Relaxed point defects in CeCuSi (P63/mmc)

Each is one defect in a periodic cell, named by the atoms that it adds and removes. Nearby atoms may have rearranged, and its site needn't be the most stable one. Unless it was free, the lattice is the bulk crystal's, which may come from another functional.

One Ce vacancy (Ce15Cu16Si16, net moment 13.6 μB), relaxed in r2SCAN:
47
Lattice="-6.2511 -3.6091 -8.1751 2.0837 10.8272 0 4.1674 21.6543 -16.3502" pbc="T T T"
Cu 0 24.054 -22.486
Si -0.001 26.447 -22.357
Ce -0.008 21.668 -20.438
Si 2.071 20.444 -18.518
Cu -2.085 15.636 -18.379
Si 0.004 16.84 -18.361
Cu -0.009 19.243 -18.42
Cu 2.107 22.844 -18.402
Si -2.086 13.234 -18.346
Ce 2.11 18.103 -16.356
Ce 0.063 21.648 -16.356
Ce 2.109 25.219 -16.35
Si 4.168 26.468 -14.355
Cu -2.089 13.236 -14.311
Si -2.083 15.635 -14.339
Cu 0.004 16.841 -14.321
Si 0.001 19.249 -14.336
Cu 2.11 20.466 -14.297
Cu 4.167 24.033 -14.299
Si 2.066 22.866 -14.181
Ce -2.082 10.823 -12.263
Ce 0 14.436 -12.263
Ce 2.082 18.049 -12.263
Ce 4.165 21.653 -12.303
Ce -4.165 7.22 -12.223
Si -2.066 6.006 -10.344
Si -4.168 2.404 -10.17
Cu -4.167 4.839 -10.227
Cu -2.11 8.406 -10.229
Si -0.001 9.624 -10.189
Cu -0.004 12.031 -10.204
Si 2.083 13.238 -10.186
Cu 2.089 15.636 -10.214
Ce -2.109 3.653 -8.175
Ce -0.063 7.224 -8.169
Ce -2.11 10.769 -8.169
Ce 2.084 10.827 -8.175
Si -0.004 12.033 -6.164
Si 2.086 15.639 -6.18
Cu -2.107 6.028 -6.124
Cu 0.009 9.629 -6.105
Cu 2.085 13.237 -6.146
Si -2.071 8.428 -6.007
Ce -2.084 3.609 -4.088
Ce 0.008 7.204 -4.088
Si 0.001 2.425 -2.169
Cu 0 4.818 -2.039

One Cu vacancy (Ce16Cu15Si16, net moment 16 μB), relaxed in r2SCAN:
47
Lattice="-6.2511 -3.6091 -8.1751 2.0837 10.8272 0 4.1674 21.6543 -16.3502" pbc="T T T"
Cu 0.021 24.088 -22.482
Si 0.004 26.482 -22.482
Ce -0.035 21.634 -20.489
Ce 2.079 25.266 -20.429
Si -2.077 13.231 -18.395
Cu -2.079 15.642 -18.394
Si -0.003 16.841 -18.394
Cu -0.002 19.247 -18.411
Si 2.085 20.458 -18.395
Cu 2.078 22.854 -18.394
Ce -2.095 10.821 -16.364
Ce -2.084 18.04 -16.359
Ce 2.083 18.061 -16.359
Ce 4.169 21.703 -16.302
Ce 2.127 25.24 -16.302
Cu -2.11 13.232 -14.306
Si -2.068 15.634 -14.306
Cu -0.003 16.854 -14.306
Si -0.016 19.244 -14.306
Cu 2.069 20.43 -14.306
Si 1.994 22.806 -14.306
Si 4.176 26.564 -14.306
Ce -4.167 7.213 -12.254
Ce 0.043 14.413 -12.311
Ce 2.083 18.061 -12.254
Ce 4.169 21.703 -12.311
Ce -2.095 10.821 -12.249
Si -4.16 2.404 -10.218
Cu -4.162 4.815 -10.219
Si -2.087 6.013 -10.219
Cu -2.085 8.42 -10.202
Si 0.002 9.631 -10.218
Cu -0.006 12.027 -10.219
Si 2.082 13.232 -10.236
Cu 2.082 15.638 -10.236
Ce -2.088 3.612 -8.184
Ce 2.097 18.037 -8.184
Ce -4.202 -0.02 -8.124
Cu -2.075 6.007 -6.131
Si -1.995 8.38 -6.131
Cu 0.034 9.629 -6.131
Si 0.005 12.033 -6.131
Cu 2.083 13.233 -6.131
Si 2.072 15.627 -6.131
Ce 0.013 7.21 -4.078
Si -0.001 2.405 -2.027
Cu -0.002 4.811 -2.027

One Si vacancy (Ce16Cu16Si15, net moment 17.9 μB), relaxed in r2SCAN:
47
Lattice="-6.2511 -3.6091 -8.1751 2.0837 10.8272 0 4.1674 21.6543 -16.3502" pbc="T T T"
Cu 0 24.059 -22.481
Si 0.004 26.468 -22.482
Ce -2.086 18.025 -20.434
Ce 0.019 21.665 -20.437
Si -2.058 13.225 -18.394
Cu -2.087 15.619 -18.394
Si -0.015 16.813 -18.394
Cu 0.098 19.186 -18.394
Si 2.089 20.478 -18.394
Cu 2.097 22.865 -18.394
Ce -2.086 18.025 -16.354
Ce 0.019 21.665 -16.351
Ce 2.084 18.044 -16.328
Ce 4.165 21.663 -16.339
Ce 2.089 25.257 -16.339
Cu -2.084 13.232 -14.307
Si -2.08 15.641 -14.306
Cu 0 16.842 -14.306
Si -0.008 19.252 -14.334
Cu 2.083 20.452 -14.307
Si 2.085 22.858 -14.287
Cu 4.166 24.059 -14.273
Si 4.166 26.458 -14.279
Ce -2.093 10.822 -12.279
Ce -0.019 14.445 -12.259
Ce 2.083 18.046 -12.285
Si -4.183 2.432 -10.219
Cu -4.187 4.819 -10.219
Si -2.116 6.017 -10.219
Cu -2.081 8.423 -10.219
Si 0.014 9.597 -10.219
Cu -0.108 11.968 -10.219
Cu 2.078 15.755 -10.219
Ce -4.176 -0.005 -8.158
Ce -2.102 3.618 -8.179
Ce -0.001 7.219 -8.153
Si 0.002 12.031 -6.151
Cu 2.082 13.232 -6.164
Si 2.083 15.631 -6.159
Cu -2.084 6.015 -6.131
Si -2.092 8.424 -6.104
Cu -0.001 9.625 -6.131
Ce -2.078 3.602 -4.099
Ce 0 7.217 -4.109
Ce 2.081 10.835 -4.099
Si 0.005 2.409 -2.044
Cu 0.003 4.813 -2.044
